Relaxed surfaces of TiTa3N6 (P21/m)

Miller indices refer to the conventional cell with roughly a = 8.4 Å, b = 3.0 Å, c = 8.6 Å, beta = 108.0°. A slab's termination, or an adsorbate's site, needn't be the most stable one. Unless it was free, the lattice is the bulk crystal's, which may come from another functional.

A (30-1) slab (48 N, 24 Ta and 8 Ti atoms), relaxed in r2SCAN:
80
Lattice="3.0542 0 0 0 24.6479 0 0 0 25.846" pbc="T T F"
N 2.291 12.17 7.548
N 2.291 6.434 7.554
N 0.764 3.516 7.694
N 2.291 0.715 8.016
N 0.764 9.39 8.018
N 2.291 16.699 8.002
Ta 0.764 11.349 8.276
Ta 0.764 5.446 8.386
N 0.764 22.555 8.557
Ta 2.291 2.653 8.659
Ta 2.291 8.176 8.654
Ti 0.764 15.809 8.722
N 0.764 19.781 8.961
Ta 2.291 21.323 8.995
Ta 0.764 24.598 9.065
Ti 2.291 18.298 9.232
N 0.764 7.147 9.646
N 2.291 4.591 9.69
N 2.291 14.591 9.938
N 0.764 1.845 10.014
N 0.764 17.078 10.119
N 0.764 11.777 10.261
N 2.291 9.084 10.574
N 2.291 24.221 10.577
N 2.291 21.471 10.92
Ta 0.764 13.757 11.036
N 2.291 18.791 11.254
Ta 0.764 20.074 11.55
Ta 0.764 8.013 11.564
Ta 2.291 10.902 11.562
Ta 2.291 16.74 11.585
Ti 2.291 1.592 11.704
Ta 2.291 4.699 11.66
Ti 0.764 23.236 11.742
N 0.764 3.299 11.983
N 0.764 6.054 11.982
N 2.291 12.933 12.311
N 0.764 15.449 12.287
N 0.764 10.039 12.638
N 0.764 0.338 12.723
N 2.291 7.822 13.123
N 2.291 22.769 13.208
N 0.764 19.875 13.535
N 2.291 17.358 13.559
N 2.291 2.106 13.864
N 2.291 4.861 13.863
Ti 0.764 6.568 14.142
Ti 2.291 9.572 14.104
Ta 0.764 3.46 14.186
Ta 2.291 0.147 14.282
Ta 2.291 12.733 14.296
Ta 0.764 16.068 14.261
Ta 0.764 21.906 14.283
N 0.764 14.017 14.592
Ta 2.291 19.051 14.81
N 0.764 11.336 14.926
N 0.764 8.587 15.269
N 0.764 23.724 15.272
N 2.291 21.031 15.585
N 2.291 15.73 15.727
N 2.291 6.315 15.832
N 0.764 18.217 15.908
N 2.291 1.013 16.2
N 0.764 3.569 16.156
Ti 0.764 14.51 16.614
Ta 2.291 8.21 16.781
Ta 0.764 11.485 16.851
N 2.291 13.027 16.885
Ti 2.291 16.999 17.124
Ta 0.764 5.507 17.187
Ta 0.764 24.632 17.192
N 2.291 10.253 17.289
Ta 2.291 2.713 17.46
Ta 2.291 21.459 17.57
N 0.764 7.445 17.83
N 0.764 16.109 17.844
N 2.291 23.418 17.828
N 2.291 4.644 18.152
N 0.764 1.726 18.292
N 0.764 20.638 18.298
